Relaxed structures: In0.1875Al0.8125As0.1875Sb0.8125/In0.3125Al0.6875As0.25Sb0.75 on GaSb(001)

Each layer is strained to the substrate's lattice, and an alloy is one quasirandom cell.

A superlattice of the two layers (Al34As10In14Sb38), relaxed in r2SCAN:
96
Lattice="8.6394 0 0 0 8.6394 0 0 0 37.0683" pbc="T T T"
Al 0.006 4.357 0.701
Al 4.313 4.313 0.781
In 0.023 8.597 0.81
Al 4.298 0.03 0.885
Sb 6.501 4.23 2.255
Sb 2.142 4.343 2.317
Sb 6.425 0.126 2.422
Sb 2.215 0.012 2.533
In 6.428 6.449 3.909
Al 6.578 2.231 3.992
Al 2.064 2.253 3.993
Al 2.197 6.42 3.971
As 8.627 2.303 5.399
Sb 4.334 2.218 5.46
Sb 0.052 6.368 5.481
Sb 4.257 6.447 5.637
In 0.007 0.115 6.901
Al 4.315 0.069 7.028
Al 8.552 4.213 7.004
Al 4.429 4.266 7.133
Sb 2.14 4.268 8.497
As 6.518 4.267 8.496
Sb 6.44 0.031 8.594
Sb 2.203 0.052 8.609
Al 6.477 6.334 9.922
Al 6.561 2.287 10.03
Al 2.179 6.441 10.013
Al 2.065 2.204 10.126
As 8.62 2.277 11.441
Sb 4.327 2.197 11.52
Sb 8.625 6.363 11.469
Sb 4.35 6.437 11.569
In 8.632 0.099 12.944
Al 0.018 4.193 13
Al 4.323 0.039 13.055
Al 4.304 4.274 13.13
Sb 6.431 0.136 14.614
Sb 6.516 4.178 14.562
Sb 2.126 4.258 14.645
Sb 2.203 0.047 14.657
Al 2.165 6.473 16.117
In 6.47 6.467 16.114
Al 2.084 2.155 16.294
Al 6.568 2.169 16.28
As 8.628 2.19 17.675
Sb 0.079 6.407 17.703
Sb 4.344 2.134 17.769
Sb 4.237 6.494 17.761
Al 8.619 4.192 19.131
In 8.634 0.062 19.282
Al 4.34 4.321 19.252
Al 4.324 8.624 19.354
As 2.253 0.02 20.687
Sb 2.125 4.288 20.66
Sb 6.516 4.393 20.77
As 6.388 8.554 20.75
In 6.44 2.039 22.312
In 2.206 2.067 22.299
In 2.148 6.566 22.262
Al 6.48 6.621 22.289
Sb 4.38 6.528 23.935
Sb 8.568 6.633 23.936
Sb 0.018 2.017 23.968
Sb 4.308 2.125 24.075
In 8.623 4.318 25.498
Al 4.324 4.357 25.461
Al 0.11 0.013 25.648
Al 4.224 8.612 25.592
Sb 6.464 0.02 27.042
As 2.192 0.017 27.05
Sb 2.267 4.315 27.106
Sb 6.359 4.294 27.126
Al 2.199 6.612 28.467
Al 2.287 2.039 28.563
Al 6.446 6.509 28.554
Al 6.336 2.118 28.652
Sb 0.004 2.18 29.993
Sb 0.023 6.453 29.97
As 4.301 2.061 30.091
Sb 4.299 6.552 30.076
Al 4.311 4.212 31.369
Al 8.636 4.329 31.518
Al 4.325 0.074 31.652
In 8.609 8.623 31.712
Sb 2.207 4.319 32.938
As 2.273 0.006 33.035
Sb 6.417 4.394 32.988
As 6.343 8.582 33.129
In 2.2 2.096 34.585
In 6.44 2.111 34.63
In 2.247 6.55 34.614
Al 6.389 6.571 34.574
Sb 8.547 6.443 36.126
Sb 0.026 2.203 36.264
Sb 4.291 2.136 36.381
Sb 4.415 6.523 36.37
